Relaxed structures from a DFT study of interstitial H near the interface of Al2O3 on Si(001)

They can include metastable forms and reference structures, such as a clean host or a free molecule. Learned potentials proposed many of the starting structures, and made any amorphous part.

A periodic cell (Al54H5O93Si104, net moment 1 μB), relaxed in r2SCAN:
256
Lattice="10.8885 0 0 0 10.8885 0 0.0498 0.3116 31.9149" pbc="T T T"
O 4.046 7.083 0.098
Si 0.243 5.285 0.513
Si 5.126 5.924 0.547
Si 6.022 10.424 0.496
Si 8.365 2.571 0.572
Si 7.746 8.756 0.65
Si 10.693 0.427 0.703
Si 2.567 3.19 0.686
Si 3.057 8.243 0.72
Si 1.385 6.954 1.802
Si 6.869 1.326 1.859
Si 9.575 4.161 1.877
Si 6.815 6.972 1.858
Si 9.496 9.688 1.904
Si 1.438 1.549 1.955
Si 4.112 4.336 1.979
Si 4.322 9.677 1.999
Si 2.849 0.153 3.235
Si 5.516 2.833 3.161
Si 8.215 5.585 3.173
Si 0.043 8.303 3.183
Si 0.013 2.851 3.327
Si 2.712 5.654 3.311
Si 8.21 0.13 3.368
Si 5.547 8.269 3.384
Si 4.158 1.533 4.611
Si 6.861 4.211 4.553
Si 9.564 6.952 4.577
Si 1.425 9.67 4.558
Si 9.572 1.499 4.696
Si 1.388 4.245 4.652
Si 4.107 6.956 4.681
Si 6.884 9.638 4.726
Si 0.078 0.122 5.972
Si 5.491 0.157 6.002
Si 2.774 2.871 5.975
Si 8.197 2.887 5.99
Si 0.026 5.61 5.984
Si 5.495 5.558 5.955
Si 2.752 8.334 5.99
Si 8.252 8.276 6.026
Si 1.418 1.496 7.344
Si 4.136 4.224 7.334
Si 6.85 6.916 7.348
Si 6.853 1.518 7.367
Si 9.563 4.243 7.353
Si 1.402 6.964 7.353
Si 4.115 9.681 7.357
Si 9.613 9.665 7.352
Si 2.758 0.139 8.72
Si 8.24 0.143 8.696
Si 0.038 2.857 8.693
Si 5.48 2.879 8.706
Si 2.78 5.588 8.686
Si 8.211 5.587 8.723
Si 0.06 8.322 8.721
Si 5.487 8.3 8.692
Si 4.123 1.508 10.05
Si 1.406 4.227 10.04
Si 6.871 9.661 10.044
Si 9.575 1.503 10.097
Si 6.851 4.223 10.077
Si 4.137 6.935 10.075
Si 9.567 6.981 10.063
Si 1.397 9.674 10.105
Si 5.528 0.172 11.366
Si 2.742 2.842 11.39
Si 8.178 2.849 11.444
Si 0.047 5.613 11.373
Si 5.539 5.608 11.442
Si 2.76 8.285 11.424
Si 8.21 8.317 11.443
Si 0.033 0.14 11.481
Si 4.16 4.174 12.693
Si 9.539 4.29 12.711
Si 4.185 9.68 12.672
Si 1.404 1.518 12.823
Si 6.834 1.474 12.846
Si 1.377 6.931 12.793
Si 6.903 6.961 12.861
Si 9.519 9.68 12.858
Si 2.821 5.517 14.002
Si 10.843 2.942 14.054
Si 5.524 8.414 14.098
Si 2.854 10.981 14.052
Si 5.447 2.852 14.158
Si 8.271 5.571 14.225
Si 10.871 8.273 14.169
Si 8.151 0.145 14.287
Si 4.142 6.971 15.264
Si 1.445 4.191 15.361
Si 1.437 9.666 15.37
Si 4.096 1.463 15.548
Si 9.5 1.663 15.53
Si 6.821 4.193 15.525
Si 9.587 6.941 15.696
Si 6.761 9.666 15.721
Si 0.474 0.611 16.409
Si 2.164 2.284 16.55
Si 5.677 5.895 16.636
Si 2.663 8.131 16.62
Si 0.517 5.809 16.744
Si 7.943 2.731 17.023
Si 7.948 8.081 17.046
Si 5.585 0.418 17.071
O 1.574 7.009 17.223
O 6.827 6.88 17.36
O 6.951 1.383 17.512
H 4.863 5.347 17.741
H 0.173 0.327 17.848
O 3.578 8.737 17.802
O 2.216 2.365 18.23
O 0.414 5.037 18.2
O 8.476 8.735 18.436
O 8.252 3.345 18.472
O 5.199 0.362 18.737
Al 1.615 0.868 19.249
Al 1.101 3.639 19.204
O 1.513 10.042 19.315
Al 7.01 0.899 19.377
O 2.546 4.702 19.528
Al 3.719 8.304 19.457
O 8.777 0.615 19.584
O 5.422 7.654 19.605
O 0.355 2.079 19.675
Al 1.18 6.073 19.681
O 5.5 4.697 19.815
O 7.947 5.644 19.839
Al 8.642 9.66 19.938
Al 6.289 6.203 19.953
O 2.255 7.494 20.033
Al 7.574 3.807 20.103
O 10.701 7.224 20.071
O 6.572 2.288 20.322
Al 4.44 0.215 20.406
Al 0.859 8.789 20.355
O 6.905 10.206 20.377
O 2.892 1.058 20.509
Al 3.945 4.445 20.509
Al 9.818 1.64 20.574
O 0.353 4.7 20.573
Al 9.123 6.681 20.664
O 4.28 9.413 20.734
O 10.167 9.624 20.827
Al 6.025 8.728 20.98
O 9.063 3.175 21.134
O 8.086 8.139 21.103
O 4.158 3.072 21.602
O 6.14 6.627 21.753
O 3.43 5.511 21.948
O 5.175 0.755 21.955
O 10.581 0.942 22.01
Al 2.874 1.916 22.047
Al 5.854 2.509 22.046
O 6.928 4.069 22.048
Al 10.414 4.484 22.085
O 1.382 9.226 22.136
O 9.09 5.745 22.211
O 1.558 3.114 22.337
Al 10.648 10.055 22.521
Al 4.686 6.448 22.708
O 6.229 9.15 22.76
O 7.357 1.683 22.895
Al 8.323 3.129 22.931
Al 2.182 4.667 22.908
Al 8.228 8.479 22.893
Al 6.659 10.95 22.91
O 0.718 5.612 23.047
Al 7.252 5.603 23.059
O 10.012 8.341 23.237
O 4.01 7.927 23.264
O 8.37 10.249 23.281
O 2.131 0.979 23.369
Al 0.454 1.881 23.351
O 10.078 3.202 23.396
Al 2.44 8.684 23.382
O 5.263 2.717 23.978
O 5.522 5.584 23.971
Al 10.897 6.979 23.951
O 7.682 7.176 23.96
O 7.969 4.362 24.276
Al 5.004 9.162 24.256
O 10.806 10.902 24.28
O 3.018 4.18 24.368
O 5.696 10.836 24.507
O 1.473 7.809 24.586
Al 4.771 4.223 24.672
O 3.199 9.733 24.665
Al 9.143 10.574 24.863
Al 2.139 0.288 25.019
Al 4.981 1.412 25.088
O 0.923 2.454 25.276
O 10.261 6.135 25.376
O 3.295 1.566 25.648
H 0.096 2.884 25.561
Al 8.873 5.038 25.58
Al 7.403 7.691 25.636
O 5.712 8.286 25.652
O 8.482 9.151 25.758
Al 2.44 3.298 25.876
O 8.615 0.851 26.072
Al 1.982 8.397 26.215
O 7.729 6.092 26.424
O 1.418 10.199 26.431
O 4.418 4.273 26.461
O 1.898 4.983 26.527
O 5.785 1.967 26.575
O 9.882 4.084 26.722
O 3.46 7.454 26.772
Al 0.316 5.743 26.911
Al 7.332 1.37 27.102
Al 3.438 5.724 27.125
O 0.786 7.513 27.205
Al 5.17 8.098 27.415
Al 8.196 9.661 27.47
Al 4.703 2.836 27.729
O 7.215 8.222 27.741
O 2.719 2.895 27.764
Al 0.4 10.803 27.786
Al 9.618 2.907 27.984
O 9.913 9.679 27.989
O 7.053 10.872 28.146
O 7.898 2.622 28.174
O 5.565 6.464 28.183
Al 7.602 6.525 28.156
O 10.598 1.471 28.323
O 4.693 9.418 28.378
O 9.429 6.834 28.511
Al 10.63 8.085 28.523
O 0.493 5.168 28.646
O 4.401 1.328 28.793
O 3.29 5.266 28.893
O 1.792 10.897 28.939
Al 2.67 1.516 28.968
O 5.569 3.764 28.979
Al 1.89 4.171 28.961
Al 5.455 10.746 29.127
O 7.937 5.18 29.271
Al 4.981 5.39 29.454
Al 7.253 3.599 29.553
Al 9.794 5.357 29.616
O 9.874 3.473 29.654
O 1.606 2.648 29.911
O 0.565 8.558 29.901
Al 10.809 2.04 30.21
Al 1.398 9.917 30.41
O 5.761 10.92 30.823
O 0.376 0.396 31.036
O 5.573 5.583 31.032
O 10.304 5.984 31.136
O 7.537 3.149 31.167
H 8.213 8.694 31.173
H 3.429 2.887 31.506
O 2.656 9.598 31.483
O 9.784 1.972 31.875
O 1.511 4.552 31.902

A periodic cell (Al54H5O93Si104, charge +1), relaxed in r2SCAN:
256
Lattice="10.8885 0 0 0 10.8885 0 0.0498 0.3116 31.9149" pbc="T T T"
O 1.466 4.192 0.057
O 4.062 7.089 0.1
Si 0.272 5.271 0.5
Si 5.159 5.938 0.516
Si 6.012 10.432 0.507
Si 8.374 2.596 0.57
Si 7.751 8.775 0.639
Si 10.709 0.464 0.716
Si 2.589 3.148 0.695
Si 3.078 8.25 0.726
Si 6.882 1.335 1.849
Si 1.399 6.956 1.783
Si 6.831 6.986 1.849
Si 9.58 4.185 1.869
Si 4.148 4.328 1.939
Si 9.51 9.701 1.885
Si 1.448 1.552 1.991
Si 4.331 9.677 2.019
Si 5.535 2.84 3.151
Si 8.223 5.598 3.169
Si 0.054 8.309 3.163
Si 2.857 0.148 3.251
Si 0.021 2.875 3.327
Si 2.738 5.65 3.277
Si 8.224 0.137 3.354
Si 5.564 8.271 3.386
Si 6.872 4.219 4.545
Si 4.172 1.543 4.601
Si 1.409 4.26 4.636
Si 9.577 6.964 4.564
Si 1.429 9.666 4.555
Si 9.58 1.51 4.682
Si 4.119 6.951 4.663
Si 6.9 9.647 4.717
Si 5.504 5.561 5.947
Si 0.084 0.128 5.962
Si 5.504 0.163 5.993
Si 2.785 2.88 5.966
Si 8.206 2.893 5.982
Si 0.042 5.619 5.97
Si 2.762 8.329 5.979
Si 8.264 8.286 6.019
Si 1.425 1.502 7.329
Si 4.145 4.23 7.326
Si 9.576 4.25 7.336
Si 6.858 6.924 7.334
Si 1.411 6.969 7.345
Si 4.124 9.684 7.34
Si 9.621 9.674 7.345
Si 6.862 1.524 7.357
Si 2.766 0.142 8.707
Si 8.246 0.148 8.692
Si 0.044 2.863 8.683
Si 5.487 2.886 8.7
Si 2.788 5.593 8.683
Si 8.22 5.59 8.711
Si 0.068 8.329 8.714
Si 5.493 8.307 8.684
Si 4.129 1.513 10.037
Si 1.411 4.232 10.03
Si 6.873 9.669 10.037
Si 9.581 1.509 10.087
Si 6.859 4.23 10.067
Si 4.144 6.943 10.067
Si 9.574 6.985 10.051
Si 1.406 9.679 10.095
Si 5.527 0.178 11.365
Si 2.749 2.848 11.386
Si 8.183 2.857 11.442
Si 0.05 5.615 11.369
Si 5.543 5.611 11.439
Si 2.768 8.295 11.423
Si 8.214 8.321 11.437
Si 0.035 0.141 11.475
Si 4.165 4.179 12.691
Si 9.543 4.294 12.71
Si 4.186 9.69 12.677
Si 1.406 1.52 12.811
Si 6.835 1.482 12.839
Si 1.383 6.936 12.784
Si 6.904 6.966 12.854
Si 9.522 9.683 12.851
Si 2.826 5.523 14.007
Si 10.843 2.942 14.058
Si 5.527 8.42 14.105
Si 2.852 10.988 14.066
Si 5.447 2.86 14.164
Si 8.272 5.573 14.23
Si 10.871 8.275 14.169
Si 8.152 0.144 14.281
Si 4.142 6.979 15.268
Si 1.444 4.196 15.36
Si 1.427 9.671 15.374
Si 9.496 1.66 15.526
Si 6.819 4.198 15.532
Si 4.097 1.473 15.561
Si 9.589 6.946 15.694
Si 6.766 9.674 15.723
Si 0.462 0.612 16.417
Si 2.156 2.291 16.567
Si 5.679 5.904 16.644
Si 2.657 8.137 16.627
Si 0.51 5.805 16.75
Si 7.94 2.729 17.033
Si 7.962 8.095 17.049
Si 5.584 0.419 17.085
O 1.568 7.008 17.2
O 6.839 6.896 17.326
O 6.956 1.378 17.51
H 4.874 5.36 17.755
O 3.568 8.74 17.807
H 0.164 0.347 17.857
O 2.167 2.361 18.238
O 0.407 5.03 18.197
O 8.496 8.745 18.432
O 8.255 3.349 18.472
O 5.191 0.358 18.733
Al 1.062 3.63 19.236
Al 1.6 0.856 19.275
O 1.478 10.034 19.312
Al 7.013 0.89 19.39
Al 3.713 8.287 19.46
O 8.778 0.616 19.605
O 2.508 4.685 19.557
O 5.42 7.641 19.589
O 0.351 2.058 19.738
Al 1.159 6.069 19.699
O 5.454 4.691 19.808
O 7.918 5.635 19.838
Al 6.257 6.182 19.976
O 2.239 7.486 20.023
Al 8.641 9.655 19.951
Al 7.572 3.793 20.112
O 10.68 7.229 20.073
O 6.558 2.284 20.312
Al 4.439 0.203 20.412
Al 0.841 8.786 20.373
O 6.9 10.19 20.354
O 2.893 1.047 20.5
Al 3.916 4.434 20.53
Al 9.811 1.611 20.639
O 0.296 4.704 20.561
Al 9.103 6.67 20.663
O 4.277 9.4 20.724
O 10.157 9.648 20.859
Al 6.022 8.718 20.971
O 9.049 3.16 21.14
O 8.073 8.131 21.097
O 4.132 3.055 21.609
O 6.105 6.626 21.756
O 5.19 0.734 21.947
Al 2.835 1.907 22.041
Al 5.836 2.49 22.048
O 6.904 4.058 22.026
O 3.409 5.515 21.958
O 10.527 0.963 22.124
Al 10.392 4.496 22.088
O 1.362 9.202 22.144
O 9.062 5.736 22.206
O 1.536 3.132 22.338
Al 10.648 10.052 22.563
Al 4.651 6.469 22.721
O 6.223 9.127 22.751
O 7.36 1.663 22.889
Al 8.305 3.122 22.917
Al 2.173 4.671 22.924
Al 8.197 8.448 22.899
Al 6.659 10.929 22.93
O 0.707 5.618 23.034
Al 7.207 5.583 23.048
O 9.979 8.289 23.236
O 2.102 0.947 23.325
O 3.969 7.953 23.277
O 8.347 10.205 23.346
Al 0.456 1.968 23.417
O 10.052 3.266 23.414
Al 2.387 8.696 23.429
O 5.27 2.708 23.959
O 5.484 5.581 23.965
Al 10.881 6.956 23.96
O 7.659 7.129 23.956
O 7.915 4.351 24.254
Al 4.975 9.151 24.269
O 10.829 10.729 24.332
O 2.998 4.161 24.38
O 5.664 10.809 24.493
O 1.429 7.786 24.624
Al 4.762 4.203 24.674
O 3.099 9.711 24.763
Al 9.182 10.404 24.914
Al 1.981 0.405 25.04
Al 4.978 1.398 25.067
O 0.907 2.288 25.262
O 10.347 5.987 25.422
Al 8.904 4.934 25.528
O 3.32 1.551 25.604
Al 7.395 7.616 25.635
O 5.728 8.279 25.64
Al 2.373 3.193 25.806
O 8.566 8.961 25.788
H 10.463 3.064 25.861
O 8.55 0.546 26.227
Al 2.057 8.551 26.174
O 9.735 3.541 26.416
O 7.836 6.028 26.442
O 4.534 4.273 26.455
O 1.396 10.283 26.487
O 5.804 1.925 26.556
O 2.031 4.994 26.588
O 3.454 7.502 26.714
Al 0.574 5.971 26.83
Al 7.291 1.288 27.167
Al 3.658 5.778 27.15
O 0.84 7.663 27.239
Al 5.142 8.121 27.397
Al 8.192 9.674 27.431
Al 4.726 2.841 27.682
O 2.733 2.854 27.666
O 7.172 8.181 27.736
Al 0.393 10.806 27.845
Al 9.569 2.808 28.03
O 9.894 9.693 28.037
O 5.345 6.414 28.059
Al 7.742 6.554 28.141
O 7.855 2.567 28.219
O 7.006 10.809 28.22
O 10.572 1.437 28.408
O 0.338 5.084 28.383
O 4.65 9.407 28.399
O 9.445 6.919 28.62
Al 10.646 8.155 28.584
Al 1.857 4.181 28.675
O 4.413 1.347 28.786
Al 2.684 1.555 28.947
O 3.237 5.253 28.899
O 5.546 3.774 28.983
O 1.814 10.935 28.973
O 7.962 5.159 29.193
Al 5.412 10.733 29.153
Al 4.919 5.385 29.451
O 9.863 3.479 29.645
Al 7.22 3.612 29.557
Al 9.807 5.349 29.574
O 1.603 2.743 29.802
O 0.585 8.616 29.963
Al 10.857 2.085 30.219
Al 1.447 9.969 30.442
O 5.704 10.927 30.852
O 5.618 5.65 30.978
O 0.449 0.465 31.074
O 10.413 5.945 31.067
O 7.54 3.213 31.18
H 8.214 8.705 31.166
H 3.397 2.799 31.505
O 2.704 9.63 31.508
O 9.798 2.005 31.883

A periodic cell (Al54H5O93Si104, charge +1), relaxed in r2SCAN:
256
Lattice="10.8885 0 0 0 10.8885 0 0.0498 0.3116 31.9149" pbc="T T T"
O 4.05 7.087 0.096
Si 0.247 5.288 0.505
Si 5.131 5.928 0.538
Si 6.028 10.427 0.486
Si 8.371 2.573 0.563
Si 7.751 8.758 0.637
Si 10.697 0.428 0.691
Si 2.574 3.192 0.672
Si 3.06 8.248 0.712
Si 6.873 1.329 1.849
Si 1.389 6.958 1.791
Si 6.822 6.975 1.846
Si 1.444 1.551 1.94
Si 9.58 4.163 1.867
Si 9.499 9.689 1.893
Si 4.116 4.338 1.967
Si 4.327 9.681 1.989
Si 5.52 2.837 3.149
Si 2.853 0.156 3.223
Si 8.22 5.587 3.161
Si 0.046 8.306 3.171
Si 0.021 2.852 3.315
Si 2.716 5.656 3.298
Si 8.213 0.131 3.356
Si 5.553 8.273 3.372
Si 6.865 4.215 4.54
Si 1.428 9.673 4.544
Si 4.161 1.537 4.596
Si 1.393 4.247 4.638
Si 9.569 6.955 4.563
Si 9.577 1.501 4.68
Si 4.112 6.958 4.665
Si 6.887 9.641 4.714
Si 5.499 5.561 5.943
Si 0.081 0.124 5.961
Si 5.495 0.159 5.991
Si 2.778 2.875 5.965
Si 8.202 2.89 5.977
Si 0.031 5.61 5.972
Si 2.756 8.337 5.977
Si 8.254 8.28 6.016
Si 1.42 1.499 7.331
Si 4.141 4.227 7.322
Si 9.566 4.245 7.34
Si 6.852 6.92 7.336
Si 1.406 6.966 7.339
Si 4.118 9.684 7.344
Si 9.616 9.668 7.341
Si 6.857 1.521 7.353
Si 2.761 0.141 8.711
Si 8.242 0.145 8.689
Si 0.039 2.861 8.685
Si 5.485 2.884 8.698
Si 2.784 5.592 8.679
Si 8.214 5.587 8.715
Si 0.063 8.324 8.713
Si 5.489 8.304 8.685
Si 4.127 1.512 10.038
Si 1.408 4.231 10.03
Si 6.872 9.667 10.037
Si 9.577 1.505 10.088
Si 6.855 4.226 10.071
Si 4.14 6.939 10.068
Si 9.571 6.981 10.053
Si 1.401 9.675 10.096
Si 5.527 0.176 11.367
Si 2.747 2.848 11.387
Si 8.183 2.853 11.445
Si 0.048 5.613 11.373
Si 5.54 5.609 11.442
Si 2.765 8.291 11.425
Si 8.214 8.32 11.44
Si 0.032 0.138 11.477
Si 4.163 4.177 12.695
Si 9.544 4.29 12.714
Si 4.186 9.686 12.676
Si 1.405 1.519 12.812
Si 6.835 1.478 12.843
Si 1.381 6.933 12.789
Si 6.904 6.965 12.857
Si 9.521 9.68 12.856
Si 2.825 5.52 14.012
Si 10.845 2.941 14.066
Si 5.527 8.419 14.107
Si 2.852 10.986 14.064
Si 5.449 2.859 14.165
Si 8.273 5.572 14.233
Si 10.873 8.275 14.177
Si 8.153 0.142 14.289
Si 4.143 6.977 15.27
Si 1.446 4.195 15.371
Si 1.431 9.674 15.38
Si 9.499 1.659 15.535
Si 6.82 4.197 15.536
Si 4.098 1.469 15.558
Si 9.589 6.942 15.7
Si 6.764 9.672 15.729
Si 0.465 0.612 16.429
Si 2.167 2.288 16.577
Si 2.665 8.139 16.631
Si 5.675 5.899 16.65
Si 0.516 5.808 16.76
Si 7.942 2.732 17.039
Si 5.582 0.422 17.093
Si 7.957 8.088 17.053
O 1.572 7.015 17.206
O 6.834 6.888 17.338
O 6.952 1.385 17.515
H 4.865 5.354 17.758
O 3.587 8.736 17.808
H 0.166 0.33 17.864
O 2.219 2.36 18.248
O 0.422 5.036 18.209
O 8.491 8.741 18.434
O 8.256 3.353 18.478
O 5.19 0.369 18.744
Al 1.097 3.642 19.232
Al 1.619 0.869 19.284
O 1.514 10.044 19.308
Al 7.015 0.899 19.395
O 2.543 4.7 19.544
Al 3.732 8.297 19.465
O 8.781 0.619 19.589
O 5.436 7.651 19.604
O 0.353 2.079 19.682
Al 1.183 6.073 19.709
O 5.494 4.701 19.819
O 7.947 5.647 19.846
Al 8.647 9.66 19.945
Al 6.289 6.199 19.983
O 2.26 7.495 20.029
Al 7.582 3.809 20.121
O 10.705 7.226 20.078
O 6.575 2.293 20.326
Al 4.443 0.212 20.425
Al 0.864 8.793 20.361
O 6.907 10.2 20.363
O 2.895 1.055 20.53
Al 3.945 4.447 20.526
Al 9.818 1.64 20.589
O 0.343 4.702 20.581
Al 9.127 6.68 20.676
O 4.287 9.409 20.738
O 10.174 9.63 20.828
Al 6.035 8.726 20.988
O 9.065 3.174 21.141
O 8.091 8.143 21.107
O 4.161 3.071 21.61
O 6.14 6.637 21.766
O 5.189 0.753 21.961
O 10.591 0.944 22.016
O 3.432 5.515 21.958
Al 2.874 1.925 22.064
Al 5.858 2.511 22.058
O 6.931 4.075 22.052
Al 10.42 4.487 22.104
O 1.389 9.229 22.136
O 9.092 5.744 22.22
O 1.557 3.122 22.343
Al 10.652 10.056 22.529
Al 4.687 6.451 22.723
O 6.239 9.155 22.764
O 7.364 1.687 22.9
Al 8.326 3.133 22.943
Al 2.186 4.672 22.924
Al 8.232 8.484 22.902
Al 6.667 10.955 22.928
O 0.723 5.618 23.052
Al 7.255 5.605 23.074
O 10.017 8.344 23.236
O 4.015 7.934 23.267
O 8.38 10.254 23.284
O 2.134 0.986 23.38
Al 0.455 1.879 23.366
O 10.08 3.203 23.405
Al 2.445 8.692 23.388
O 5.267 2.717 23.98
O 5.527 5.584 23.979
Al 10.903 6.986 23.959
O 7.687 7.18 23.967
O 7.972 4.364 24.283
Al 5.009 9.166 24.263
O 10.812 10.906 24.284
O 3.025 4.18 24.375
O 5.705 10.838 24.516
O 1.478 7.817 24.591
Al 4.778 4.222 24.682
O 3.21 9.743 24.663
Al 9.149 10.581 24.869
Al 2.148 0.29 25.027
Al 4.985 1.414 25.095
O 0.925 2.457 25.281
O 10.266 6.139 25.38
H 0.1 2.887 25.57
Al 8.878 5.043 25.586
Al 7.408 7.697 25.644
O 3.301 1.57 25.655
O 5.716 8.288 25.656
O 8.487 9.158 25.763
Al 2.443 3.298 25.883
O 8.625 0.865 26.071
Al 1.984 8.397 26.224
O 7.733 6.095 26.427
O 1.424 10.199 26.433
O 4.423 4.275 26.468
O 1.901 4.984 26.533
O 5.79 1.97 26.578
O 9.888 4.09 26.726
O 3.464 7.456 26.774
Al 0.32 5.744 26.916
Al 7.338 1.373 27.1
Al 3.442 5.727 27.128
O 0.789 7.513 27.212
Al 5.172 8.1 27.417
Al 8.201 9.661 27.477
Al 4.707 2.837 27.731
O 7.218 8.224 27.742
O 2.72 2.895 27.767
Al 0.403 10.805 27.784
Al 9.62 2.908 27.982
O 9.919 9.68 27.997
O 7.059 10.874 28.144
O 7.902 2.623 28.173
O 5.569 6.466 28.184
Al 7.603 6.526 28.159
O 10.604 1.474 28.322
O 4.695 9.418 28.381
O 9.43 6.837 28.516
Al 10.634 8.085 28.531
O 0.496 5.17 28.651
O 4.404 1.329 28.794
O 3.294 5.267 28.897
O 1.795 10.898 28.938
Al 2.674 1.516 28.967
O 5.572 3.763 28.983
Al 1.894 4.172 28.957
Al 5.459 10.748 29.12
O 7.939 5.181 29.273
Al 7.257 3.599 29.549
Al 4.985 5.389 29.451
Al 9.794 5.358 29.613
O 9.875 3.472 29.654
O 1.611 2.649 29.914
O 0.569 8.551 29.913
Al 10.814 2.04 30.198
Al 1.402 9.916 30.404
O 5.767 10.924 30.818
O 0.376 0.395 31.031
O 5.579 5.585 31.03
O 10.301 5.985 31.136
O 7.535 3.151 31.167
H 8.223 8.694 31.164
H 3.441 2.89 31.498
O 2.658 9.61 31.485
O 9.787 1.974 31.875
O 1.517 4.557 31.9
